Relaxed structures from a DFT study of NF3 adsorbed on bare α-Al2O3(0001)

They can include metastable forms and reference structures, such as a clean host or a free molecule. Learned potentials proposed many of the starting structures, and made any amorphous part.

A slab (Al56F3NO84), relaxed in r2SCAN+rVV10 with the first 35 atoms held:
144
Lattice="12.5758 0 0 -6.2879 10.891 0 0 0 24" pbc="T T F"
Al 0.001 0 5
Al 8.085 1.556 5
Al 3.594 3.112 5
Al -0.897 4.668 5
Al 7.187 6.224 5
Al 2.696 7.78 5
Al -1.796 9.335 5
O 11.002 0.59 5.137
O 1.299 1.069 5.137
O 3.871 1.453 5.137
O 6.511 2.146 5.137
O 9.383 2.625 5.137
O -0.621 3.009 5.137
O 2.019 3.702 5.137
O 4.892 4.181 5.137
O 7.464 4.565 5.137
O -2.472 5.258 5.137
O 0.401 5.737 5.137
O 2.972 6.121 5.137
O 5.612 6.814 5.137
O -4.091 7.293 5.137
O -1.519 7.677 5.137
O 1.121 8.369 5.137
O 3.994 8.848 5.137
O 6.565 9.233 5.137
O -3.37 9.925 5.137
O -0.498 10.404 5.137
O 2.074 10.789 5.137
Al 5.391 1.038 6.002
Al 0.899 2.594 6.002
Al 8.984 4.149 6.002
Al 4.492 5.705 6.002
Al 0.001 7.261 6.002
Al -4.49 8.817 6.002
Al 3.594 10.373 6.002
Al 2.696 0.52 6.284
Al 10.779 2.076 6.284
Al 6.29 3.631 6.284
Al 1.797 5.187 6.284
Al -2.694 6.741 6.284
Al 5.39 8.298 6.284
Al 0.9 9.854 6.284
O 4.276 0.062 7.284
O 6.792 0.561 7.282
O 9.595 0.929 7.278
O -0.214 1.618 7.282
O 2.3 2.117 7.282
O 5.101 2.49 7.282
O 7.869 3.174 7.279
O 10.386 3.672 7.279
O 0.61 4.047 7.283
O 3.377 4.729 7.282
O 5.89 5.23 7.277
O 8.696 5.604 7.28
O -1.109 6.289 7.278
O 1.404 6.785 7.282
O 4.204 7.158 7.281
O 6.972 7.841 7.282
O -3.087 8.342 7.283
O -0.286 8.714 7.283
O 2.481 9.396 7.282
O 4.998 9.895 7.284
O -4.778 10.269 7.283
Al 0.001 0.003 8.178
Al 8.09 1.558 8.175
Al 3.593 3.112 8.177
Al -0.902 4.671 8.175
Al 7.186 6.218 8.173
Al 2.697 7.779 8.178
Al -1.793 9.336 8.179
Al 5.393 1.039 8.582
Al 0.896 2.596 8.582
Al 8.984 4.149 8.602
Al 4.492 5.705 8.581
Al 0.002 7.26 8.579
Al -4.491 8.815 8.575
Al 3.594 10.373 8.582
O 8.375 0.1 9.48
O 11.175 0.475 9.481
O 1.113 0.979 9.479
O 3.883 1.66 9.48
O 6.683 2.033 9.479
O 9.198 2.517 9.461
O -0.61 3.216 9.479
O 2.191 3.588 9.48
O 4.708 4.091 9.483
O 7.463 4.779 9.46
O -2.285 5.152 9.459
O 0.218 5.651 9.485
O 2.986 6.327 9.48
O 5.782 6.699 9.481
O 8.302 7.205 9.48
O -1.503 7.881 9.485
O 1.292 8.254 9.483
O 3.81 8.755 9.48
O 6.584 9.435 9.486
O -3.203 9.806 9.488
O -0.684 10.312 9.48
Al 2.695 0.524 10.478
Al 10.768 2.087 10.478
Al 6.304 3.633 10.477
Al 1.795 5.185 10.477
Al -2.696 6.725 10.472
Al 5.392 8.294 10.479
Al 0.902 9.859 10.477
Al -0.004 0.008 10.76
Al 8.092 1.568 10.755
Al 3.598 3.114 10.759
Al -0.915 4.663 10.757
Al 7.196 6.21 10.751
Al 2.698 7.779 10.76
Al -1.795 9.332 10.764
O 6.971 0.453 11.621
O 9.605 1.143 11.628
O -0.405 1.53 11.624
O 2.475 2.007 11.623
O 5.119 2.699 11.623
O 7.7 3.09 11.613
O -2.04 3.566 11.612
O 0.614 4.255 11.622
O 3.193 4.635 11.624
O 6.075 5.114 11.632
O 8.715 5.785 11.598
O -1.301 6.188 11.632
O 1.581 6.669 11.624
O 4.217 7.363 11.625
O 6.791 7.737 11.623
O -2.915 8.218 11.629
O -0.274 8.922 11.625
O 2.297 9.303 11.624
O 5.17 9.782 11.623
O -4.769 10.483 11.62
O -2.195 10.86 11.623
Al 5.394 1.039 11.743
Al 0.898 2.596 11.741
Al 4.496 5.703 11.732
Al 0.003 7.259 11.708
Al -4.493 8.82 11.678
Al 3.594 10.374 11.743
Al 8.98 4.144 11.984
F 8.899 4.341 13.913
N -3.173 5.777 14.319
F 8.24 6.408 14.432
F -2.844 5.515 15.597

A slab (Al56F3NO84), relaxed in r2SCAN+rVV10 with the first 35 atoms held:
144
Lattice="12.5758 0 0 -6.2879 10.891 0 0 0 24" pbc="T T F"
Al 0.001 0 5
Al 8.085 1.556 5
Al 3.594 3.112 5
Al -0.897 4.668 5
Al 7.187 6.224 5
Al 2.696 7.78 5
Al -1.796 9.335 5
O 11.002 0.59 5.137
O 1.299 1.069 5.137
O 3.871 1.453 5.137
O 6.511 2.146 5.137
O 9.383 2.625 5.137
O -0.621 3.009 5.137
O 2.019 3.702 5.137
O 4.892 4.181 5.137
O 7.464 4.565 5.137
O -2.472 5.258 5.137
O 0.401 5.737 5.137
O 2.972 6.121 5.137
O 5.612 6.814 5.137
O -4.091 7.293 5.137
O -1.519 7.677 5.137
O 1.121 8.369 5.137
O 3.994 8.848 5.137
O 6.565 9.233 5.137
O -3.37 9.925 5.137
O -0.498 10.404 5.137
O 2.074 10.789 5.137
Al 5.391 1.038 6.002
Al 0.899 2.594 6.002
Al 8.984 4.149 6.002
Al 4.492 5.705 6.002
Al 0.001 7.261 6.002
Al -4.49 8.817 6.002
Al 3.594 10.373 6.002
Al 2.696 0.519 6.284
Al 10.78 2.074 6.284
Al 6.289 3.631 6.284
Al 1.798 5.187 6.284
Al -2.694 6.742 6.284
Al 5.39 8.299 6.284
Al 0.9 9.854 6.284
O 4.276 0.062 7.283
O 6.789 0.562 7.279
O 9.595 0.935 7.28
O -0.212 1.62 7.279
O 2.302 2.118 7.282
O 5.102 2.49 7.282
O 7.87 3.174 7.282
O 10.386 3.673 7.282
O 0.611 4.047 7.282
O 3.379 4.729 7.282
O 5.895 5.228 7.282
O 8.696 5.601 7.282
O -1.113 6.286 7.282
O 1.403 6.785 7.282
O 4.205 7.154 7.279
O 6.972 7.841 7.282
O -3.089 8.34 7.282
O -0.288 8.713 7.282
O 2.48 9.397 7.28
O 4.996 9.895 7.28
O -4.779 10.27 7.282
Al -0.002 0.003 8.175
Al 8.085 1.553 8.175
Al 3.594 3.112 8.177
Al -0.897 4.668 8.177
Al 7.187 6.224 8.177
Al 2.699 7.781 8.175
Al -1.796 9.336 8.177
Al 5.391 1.038 8.582
Al 0.9 2.594 8.582
Al 8.983 4.148 8.581
Al 4.492 5.705 8.582
Al 0.003 7.262 8.581
Al -4.492 8.818 8.581
Al 3.594 10.373 8.596
O 8.365 0.11 9.467
O 11.184 0.482 9.467
O 1.116 0.979 9.481
O 3.883 1.66 9.48
O 6.681 2.032 9.481
O 9.199 2.533 9.478
O -0.607 3.215 9.481
O 2.192 3.588 9.48
O 4.708 4.089 9.48
O 7.477 4.771 9.48
O -2.3 5.143 9.48
O 0.216 5.645 9.48
O 2.986 6.325 9.481
O 5.784 6.7 9.481
O 8.3 7.201 9.48
O -1.505 7.883 9.48
O 1.294 8.256 9.479
O 3.809 8.746 9.468
O 6.578 9.439 9.478
O -3.198 9.811 9.48
O -0.682 10.314 9.481
Al 2.694 0.519 10.477
Al 10.778 2.066 10.475
Al 6.29 3.629 10.477
Al 1.799 5.189 10.477
Al -2.694 6.743 10.477
Al 5.384 8.306 10.475
Al 0.909 9.857 10.475
Al 12.568 -0.001 10.754
Al 8.091 1.55 10.754
Al 3.594 3.112 10.759
Al -0.898 4.665 10.759
Al 7.185 6.226 10.759
Al 2.699 7.788 10.755
Al -1.793 9.337 10.759
O 6.97 0.447 11.63
O 9.608 1.131 11.615
O -0.402 1.521 11.629
O 2.475 2.004 11.624
O 5.114 2.697 11.624
O 7.687 3.075 11.622
O -2.017 3.556 11.624
O 0.623 4.253 11.623
O 3.194 4.636 11.624
O 6.068 5.115 11.623
O 8.706 5.809 11.622
O -1.297 6.191 11.622
O 1.58 6.675 11.622
O 4.214 7.369 11.63
O 6.784 7.75 11.624
O -2.914 8.228 11.622
O -0.272 8.922 11.624
O 2.303 9.311 11.616
O 5.16 9.786 11.615
O -4.772 10.477 11.622
O -2.196 10.86 11.623
Al 5.393 1.037 11.741
Al 0.898 2.592 11.741
Al 8.983 4.149 11.741
Al 4.492 5.707 11.741
Al 0.002 7.261 11.741
Al -4.491 8.818 11.741
Al 3.594 10.373 11.901
N 3.597 10.381 14.05
F 10.873 0.235 14.614
F 3.749 9.157 14.625
F 2.461 10.866 14.619

A slab (Al56F3NO84), relaxed in r2SCAN+rVV10 with the first 35 atoms held:
144
Lattice="12.5758 0 0 -6.2879 10.891 0 0 0 24" pbc="T T F"
Al 0.001 0 5
Al 8.085 1.556 5
Al 3.594 3.112 5
Al -0.897 4.668 5
Al 7.187 6.224 5
Al 2.696 7.78 5
Al -1.796 9.335 5
O 11.002 0.59 5.137
O 1.299 1.069 5.137
O 3.871 1.453 5.137
O 6.511 2.146 5.137
O 9.383 2.625 5.137
O -0.621 3.009 5.137
O 2.019 3.702 5.137
O 4.892 4.181 5.137
O 7.464 4.565 5.137
O -2.472 5.258 5.137
O 0.401 5.737 5.137
O 2.972 6.121 5.137
O 5.612 6.814 5.137
O -4.091 7.293 5.137
O -1.519 7.677 5.137
O 1.121 8.369 5.137
O 3.994 8.848 5.137
O 6.565 9.233 5.137
O -3.37 9.925 5.137
O -0.498 10.404 5.137
O 2.074 10.789 5.137
Al 5.391 1.038 6.002
Al 0.899 2.594 6.002
Al 8.984 4.149 6.002
Al 4.492 5.705 6.002
Al 0.001 7.261 6.002
Al -4.49 8.817 6.002
Al 3.594 10.373 6.002
Al 2.695 0.52 6.284
Al 10.781 2.074 6.284
Al 6.288 3.631 6.284
Al 1.797 5.185 6.284
Al -2.694 6.742 6.283
Al 5.391 8.299 6.284
Al 0.899 9.854 6.283
O 4.277 0.062 7.282
O 6.792 0.561 7.282
O 9.593 0.934 7.283
O -0.216 1.618 7.279
O 2.301 2.116 7.279
O 5.102 2.491 7.282
O 7.869 3.174 7.283
O 10.381 3.674 7.278
O 0.612 4.048 7.28
O 3.382 4.733 7.278
O 5.895 5.229 7.282
O 8.695 5.602 7.282
O -1.113 6.285 7.282
O 1.403 6.786 7.283
O 4.205 7.158 7.283
O 6.972 7.84 7.282
O -3.086 8.339 7.284
O -0.287 8.712 7.283
O 2.479 9.397 7.284
O 4.996 9.896 7.282
O -4.777 10.264 7.278
Al 0.006 0.002 8.175
Al 8.084 1.556 8.178
Al 3.589 3.115 8.175
Al -0.899 4.662 8.173
Al 7.188 6.224 8.178
Al 2.698 7.779 8.179
Al -1.796 9.338 8.178
Al 5.388 1.04 8.582
Al 0.899 2.593 8.602
Al 8.983 4.149 8.58
Al 4.493 5.705 8.581
Al 0.001 7.259 8.574
Al -4.491 8.817 8.582
Al 3.597 10.374 8.582
O 8.376 0.104 9.481
O 11.175 0.477 9.479
O 1.115 0.961 9.461
O 3.881 1.66 9.478
O 6.683 2.032 9.479
O 9.2 2.536 9.485
O -0.623 3.224 9.459
O 2.205 3.595 9.461
O 4.708 4.093 9.484
O 7.478 4.771 9.482
O -2.305 5.143 9.483
O 0.216 5.649 9.482
O 2.987 6.325 9.483
O 5.785 6.699 9.481
O 8.301 7.2 9.48
O -1.5 7.878 9.487
O 1.288 8.251 9.487
O 3.807 8.757 9.48
O 6.579 9.436 9.48
O -3.197 9.81 9.481
O -0.683 10.314 9.478
Al 2.685 0.529 10.475
Al 10.797 2.077 10.478
Al 6.285 3.629 10.477
Al 1.795 5.17 10.474
Al -2.694 6.738 10.48
Al 5.393 8.303 10.477
Al 0.899 9.858 10.478
Al 0.007 0.015 10.756
Al 8.09 1.557 10.759
Al 3.579 3.108 10.757
Al -0.889 4.653 10.751
Al 7.187 6.224 10.76
Al 2.697 7.775 10.762
Al -1.8 9.342 10.76
O 6.966 0.451 11.623
O 9.611 1.143 11.624
O -0.382 1.539 11.612
O 2.455 2.006 11.61
O 5.106 2.698 11.622
O 7.682 3.079 11.623
O -2.011 3.558 11.633
O 0.626 4.229 11.601
O 3.189 4.631 11.634
O 6.069 5.114 11.623
O 8.707 5.809 11.625
O -1.294 6.18 11.626
O 1.577 6.663 11.626
O 4.218 7.365 11.625
O 6.787 7.748 11.625
O -2.914 8.226 11.624
O -0.278 8.927 11.62
O 2.297 9.303 11.622
O 5.175 9.789 11.621
O -4.767 10.479 11.627
O -2.2 10.865 11.623
Al 5.389 1.04 11.745
Al 8.984 4.147 11.718
Al 4.491 5.702 11.726
Al -0.001 7.264 11.674
Al -4.49 8.819 11.742
Al 3.597 10.373 11.74
Al 0.903 2.589 11.982
F 0.946 2.786 13.911
N 0.078 4.022 14.349
F 1.021 4.952 14.433
F -0.125 3.675 15.633

A slab (Al56F3NO84), relaxed in r2SCAN+rVV10 with the first 35 atoms held:
144
Lattice="12.5758 0 0 -6.2879 10.891 0 0 0 24" pbc="T T F"
Al 0.001 0 5
Al 8.085 1.556 5
Al 3.594 3.112 5
Al -0.897 4.668 5
Al 7.187 6.224 5
Al 2.696 7.78 5
Al -1.796 9.335 5
O 11.002 0.59 5.137
O 1.299 1.069 5.137
O 3.871 1.453 5.137
O 6.511 2.146 5.137
O 9.383 2.625 5.137
O -0.621 3.009 5.137
O 2.019 3.702 5.137
O 4.892 4.181 5.137
O 7.464 4.565 5.137
O -2.472 5.258 5.137
O 0.401 5.737 5.137
O 2.972 6.121 5.137
O 5.612 6.814 5.137
O -4.091 7.293 5.137
O -1.519 7.677 5.137
O 1.121 8.369 5.137
O 3.994 8.848 5.137
O 6.565 9.233 5.137
O -3.37 9.925 5.137
O -0.498 10.404 5.137
O 2.074 10.789 5.137
Al 5.391 1.038 6.002
Al 0.899 2.594 6.002
Al 8.984 4.149 6.002
Al 4.492 5.705 6.002
Al 0.001 7.261 6.002
Al -4.49 8.817 6.002
Al 3.594 10.373 6.002
Al 2.696 0.518 6.284
Al 10.78 2.075 6.283
Al 6.29 3.631 6.284
Al 1.798 5.187 6.284
Al -2.695 6.744 6.284
Al 5.392 8.298 6.284
Al 0.899 9.854 6.284
O 4.281 0.066 7.278
O 6.793 0.562 7.282
O 9.594 0.934 7.281
O -0.214 1.617 7.282
O 2.302 2.119 7.283
O 5.103 2.491 7.283
O 7.87 3.172 7.282
O 10.388 3.671 7.284
O 0.611 4.045 7.283
O 3.377 4.729 7.284
O 5.894 5.229 7.282
O 8.697 5.597 7.278
O -1.112 6.286 7.282
O 1.402 6.785 7.282
O 4.203 7.157 7.283
O 6.971 7.841 7.279
O -3.088 8.339 7.279
O -0.288 8.715 7.283
O 2.479 9.397 7.282
O 4.991 9.897 7.278
O -4.778 10.271 7.28
Al 8.087 1.556 8.178
Al 3.596 3.112 8.18
Al -0.898 4.67 8.178
Al 7.192 6.226 8.175
Al 2.695 7.78 8.178
Al -1.801 9.338 8.175
Al 6.287 10.885 8.173
Al 5.392 1.037 8.579
Al 0.899 2.591 8.575
Al 8.984 4.149 8.582
Al 4.495 5.707 8.582
Al -0.002 7.264 8.582
Al -4.49 8.816 8.602
Al 3.594 10.372 8.581
O 8.376 0.103 9.48
O 11.171 0.475 9.481
O 1.115 0.982 9.481
O 3.887 1.658 9.485
O 6.681 2.031 9.483
O 9.2 2.532 9.48
O -0.602 3.212 9.486
O 2.187 3.583 9.488
O 4.705 4.089 9.48
O 7.477 4.768 9.48
O -2.3 5.143 9.481
O 0.215 5.647 9.479
O 2.985 6.328 9.48
O 5.785 6.701 9.479
O 8.3 7.185 9.461
O -1.508 7.884 9.479
O 1.293 8.256 9.48
O 3.81 8.758 9.483
O 6.564 9.447 9.46
O -3.183 9.82 9.459
O -0.681 10.318 9.485
Al 2.694 0.502 10.472
Al 10.781 2.07 10.479
Al 6.292 3.635 10.478
Al 1.797 5.191 10.478
Al -2.706 6.755 10.478
Al 5.406 8.3 10.477
Al 0.896 9.853 10.478
Al 8.088 1.556 10.76
Al 3.595 3.109 10.764
Al -0.903 4.675 10.76
Al 7.193 6.236 10.755
Al 2.7 7.781 10.759
Al -1.813 9.33 10.757
Al -6.278 10.877 10.751
O 6.97 0.446 11.624
O 9.607 1.14 11.625
O -0.395 1.513 11.623
O 2.474 1.995 11.629
O 5.116 2.698 11.625
O 7.686 3.08 11.624
O -2.016 3.558 11.624
O 0.62 4.26 11.621
O 3.195 4.636 11.624
O 6.072 5.12 11.621
O 8.706 5.811 11.628
O -1.303 6.198 11.624
O 1.577 6.675 11.623
O 4.221 7.367 11.624
O 6.802 7.757 11.613
O -2.938 8.233 11.612
O -0.284 8.922 11.623
O 2.295 9.303 11.624
O 5.177 9.781 11.633
O -4.759 10.453 11.598
O -2.199 10.855 11.632
Al 5.393 1.035 11.709
Al 0.897 2.597 11.677
Al 8.984 4.151 11.744
Al 4.496 5.706 11.743
Al -0.001 7.264 11.741
Al 3.597 10.37 11.732
Al -4.494 8.812 11.985
F -4.578 9.009 13.912
N -4.077 10.446 14.319
F 1.047 0.185 14.427
F -3.753 10.186 15.598

A slab (Al56F3NO84), relaxed in r2SCAN+rVV10 with the first 35 atoms held:
144
Lattice="12.5758 0 0 -6.2879 10.891 0 0 0 24" pbc="T T F"
Al 0.001 0 5
Al 8.085 1.556 5
Al 3.594 3.112 5
Al -0.897 4.668 5
Al 7.187 6.224 5
Al 2.696 7.78 5
Al -1.796 9.335 5
O 11.002 0.59 5.137
O 1.299 1.069 5.137
O 3.871 1.453 5.137
O 6.511 2.146 5.137
O 9.383 2.625 5.137
O -0.621 3.009 5.137
O 2.019 3.702 5.137
O 4.892 4.181 5.137
O 7.464 4.565 5.137
O -2.472 5.258 5.137
O 0.401 5.737 5.137
O 2.972 6.121 5.137
O 5.612 6.814 5.137
O -4.091 7.293 5.137
O -1.519 7.677 5.137
O 1.121 8.369 5.137
O 3.994 8.848 5.137
O 6.565 9.233 5.137
O -3.37 9.925 5.137
O -0.498 10.404 5.137
O 2.074 10.789 5.137
Al 5.391 1.038 6.002
Al 0.899 2.594 6.002
Al 8.984 4.149 6.002
Al 4.492 5.705 6.002
Al 0.001 7.261 6.002
Al -4.49 8.817 6.002
Al 3.594 10.373 6.002
Al 2.696 0.517 6.279
Al 10.781 2.072 6.283
Al 6.291 3.636 6.285
Al 1.799 5.192 6.284
Al -2.696 6.743 6.279
Al 5.387 8.296 6.283
Al 0.901 9.854 6.285
O 4.272 0.07 7.29
O 6.791 0.565 7.284
O 9.594 0.941 7.285
O -0.211 1.621 7.287
O 2.3 2.121 7.281
O 5.103 2.482 7.28
O 7.874 3.176 7.283
O 10.381 3.678 7.275
O 0.624 4.044 7.29
O 3.369 4.733 7.278
O 5.894 5.232 7.274
O 8.697 5.603 7.283
O -1.118 6.282 7.283
O 1.396 6.787 7.279
O 4.199 7.159 7.283
O 6.975 7.844 7.274
O -3.086 8.333 7.266
O -0.283 8.708 7.272
O 2.479 9.398 7.285
O 4.996 9.893 7.277
O -4.778 10.269 7.276
Al 3.594 3.12 8.115
Al -0.894 4.664 8.144
Al 8.081 1.56 8.177
Al 7.179 6.224 8.183
Al 2.688 7.772 8.193
Al -1.782 9.321 8.159
Al 6.291 10.881 8.169
Al 5.404 1.038 8.617
Al 0.895 2.61 8.632
Al 8.976 4.168 8.577
Al 4.491 5.743 8.621
Al 0.01 7.264 8.595
Al -4.508 8.788 8.567
Al 3.587 10.36 8.581
O 11.192 0.477 9.444
O -0.652 3.242 9.446
O 4.745 4.078 9.412
O -3.187 9.775 9.413
O -0.686 10.294 9.45
O 8.374 0.127 9.47
O 1.148 0.988 9.474
O 3.832 1.701 9.494
O 6.687 2.067 9.476
O 9.21 2.572 9.506
O 2.203 3.564 9.547
O 7.481 4.779 9.475
O -2.317 5.141 9.515
O 0.227 5.639 9.467
O 2.959 6.324 9.477
O 5.813 6.733 9.451
O 8.305 7.199 9.474
O -1.505 7.887 9.479
O 1.289 8.263 9.493
O 3.814 8.759 9.479
O 6.601 9.461 9.491
Al 2.73 0.412 10.265
Al 10.786 2.034 10.363
Al 6.311 3.665 10.478
Al -2.716 6.785 10.485
Al 5.386 8.299 10.497
Al 0.897 9.876 10.486
Al 3.696 3.26 10.623
Al 1.794 5.151 10.578
Al -0.874 4.749 10.675
Al 0.03 0.075 10.779
Al 8.046 1.557 10.773
Al 7.151 6.238 10.776
Al 2.718 7.755 10.776
Al -1.775 9.378 10.757
O 4.061 0.075 11.514
O 6.912 0.466 11.584
O 9.607 1.161 11.593
O -0.419 1.587 11.57
O 7.689 3.101 11.637
O 0.558 4.232 11.645
O 3.223 4.616 11.636
O 6.002 5.12 11.56
O 8.701 5.815 11.622
O -1.302 6.233 11.606
O 4.235 7.331 11.604
O 6.808 7.789 11.63
O -2.932 8.289 11.608
O -0.285 8.951 11.649
O 2.309 9.314 11.615
O 5.192 9.826 11.62
O -4.705 10.585 11.596
O 5.007 2.65 11.671
Al 9.007 4.161 11.742
O 1.567 6.672 11.654
O -1.928 3.6 11.766
Al 0.003 7.292 11.805
Al -4.501 8.897 11.782
Al 3.603 10.388 11.788
Al 5.382 0.987 12.191
Al 4.496 5.726 12.213
Al -0.304 3.008 12.519
F 5.301 1.1 13.881
N 4.63 3.237 13.869
F 4.538 5.53 13.896
O 3.583 3.09 14.122
F -0.178 2.927 14.16

A slab (Al56F3NO84), relaxed in r2SCAN+rVV10 with the first 35 atoms held:
144
Lattice="12.5758 0 0 -6.2879 10.891 0 0 0 24" pbc="T T F"
Al 0.001 0 5
Al 8.085 1.556 5
Al 3.594 3.112 5
Al -0.897 4.668 5
Al 7.187 6.224 5
Al 2.696 7.78 5
Al -1.796 9.335 5
O 11.002 0.59 5.137
O 1.299 1.069 5.137
O 3.871 1.453 5.137
O 6.511 2.146 5.137
O 9.383 2.625 5.137
O -0.621 3.009 5.137
O 2.019 3.702 5.137
O 4.892 4.181 5.137
O 7.464 4.565 5.137
O -2.472 5.258 5.137
O 0.401 5.737 5.137
O 2.972 6.121 5.137
O 5.612 6.814 5.137
O -4.091 7.293 5.137
O -1.519 7.677 5.137
O 1.121 8.369 5.137
O 3.994 8.848 5.137
O 6.565 9.233 5.137
O -3.37 9.925 5.137
O -0.498 10.404 5.137
O 2.074 10.789 5.137
Al 5.391 1.038 6.002
Al 0.899 2.594 6.002
Al 8.984 4.149 6.002
Al 4.492 5.705 6.002
Al 0.001 7.261 6.002
Al -4.49 8.817 6.002
Al 3.594 10.373 6.002
Al 2.696 0.517 6.279
Al 10.781 2.072 6.283
Al 6.291 3.636 6.285
Al 1.798 5.192 6.284
Al -2.696 6.743 6.279
Al 5.387 8.296 6.283
Al 0.901 9.854 6.285
O 4.272 0.071 7.29
O 6.791 0.565 7.284
O 9.594 0.942 7.285
O -0.211 1.621 7.287
O 2.3 2.121 7.281
O 5.103 2.482 7.279
O 7.874 3.176 7.283
O 10.381 3.679 7.275
O 0.624 4.044 7.29
O 3.369 4.734 7.278
O 5.894 5.232 7.274
O 8.697 5.603 7.283
O -1.118 6.282 7.283
O 1.396 6.787 7.279
O 4.199 7.159 7.283
O 6.974 7.844 7.274
O -3.086 8.333 7.266
O -0.283 8.708 7.272
O 2.479 9.398 7.285
O 4.996 9.893 7.277
O -4.778 10.27 7.276
Al 3.594 3.12 8.115
Al -0.894 4.664 8.144
Al 8.081 1.56 8.177
Al 7.179 6.224 8.183
Al 2.688 7.772 8.193
Al -1.782 9.321 8.159
Al 6.291 10.881 8.169
Al 5.404 1.038 8.617
Al 0.895 2.61 8.632
Al 8.976 4.168 8.577
Al 4.491 5.743 8.621
Al 0.01 7.264 8.595
Al -4.508 8.788 8.567
Al 3.587 10.36 8.581
O 11.192 0.477 9.444
O -0.652 3.243 9.446
O 4.745 4.078 9.412
O -3.188 9.775 9.413
O -0.687 10.294 9.45
O 8.374 0.128 9.469
O 1.148 0.989 9.474
O 3.832 1.701 9.494
O 6.687 2.067 9.476
O 9.21 2.573 9.506
O 2.203 3.564 9.547
O 7.481 4.779 9.475
O -2.317 5.141 9.515
O 0.227 5.639 9.467
O 2.959 6.324 9.476
O 5.813 6.733 9.451
O 8.304 7.199 9.474
O -1.505 7.887 9.478
O 1.289 8.263 9.493
O 3.814 8.76 9.479
O 6.601 9.462 9.49
Al 2.73 0.412 10.265
Al 10.786 2.034 10.363
Al 6.311 3.665 10.478
Al -2.716 6.785 10.485
Al 5.386 8.299 10.497
Al 0.897 9.876 10.486
Al 3.696 3.26 10.623
Al 1.794 5.151 10.579
Al -0.874 4.749 10.675
Al 0.03 0.076 10.779
Al 8.046 1.558 10.773
Al 7.15 6.238 10.776
Al 2.718 7.755 10.775
Al -1.775 9.378 10.757
O 4.061 0.075 11.514
O 6.912 0.466 11.584
O 9.607 1.161 11.593
O -0.419 1.588 11.57
O 7.689 3.101 11.637
O 0.557 4.232 11.645
O 3.223 4.616 11.636
O 6.002 5.12 11.561
O 8.7 5.816 11.622
O -1.302 6.233 11.606
O 4.235 7.331 11.603
O 6.808 7.789 11.63
O -2.932 8.289 11.608
O -0.286 8.951 11.649
O 2.309 9.315 11.615
O 5.191 9.826 11.62
O -4.705 10.586 11.596
O 5.008 2.65 11.671
Al 9.007 4.161 11.741
O 1.567 6.672 11.653
O -1.929 3.6 11.765
Al 0.002 7.292 11.806
Al -4.501 8.897 11.783
Al 3.603 10.388 11.788
Al 5.382 0.986 12.191
Al 4.496 5.726 12.213
Al -0.304 3.009 12.519
F 5.3 1.099 13.88
N 4.628 3.236 13.868
F 4.538 5.531 13.896
O 3.58 3.091 14.117
F -0.182 2.928 14.161
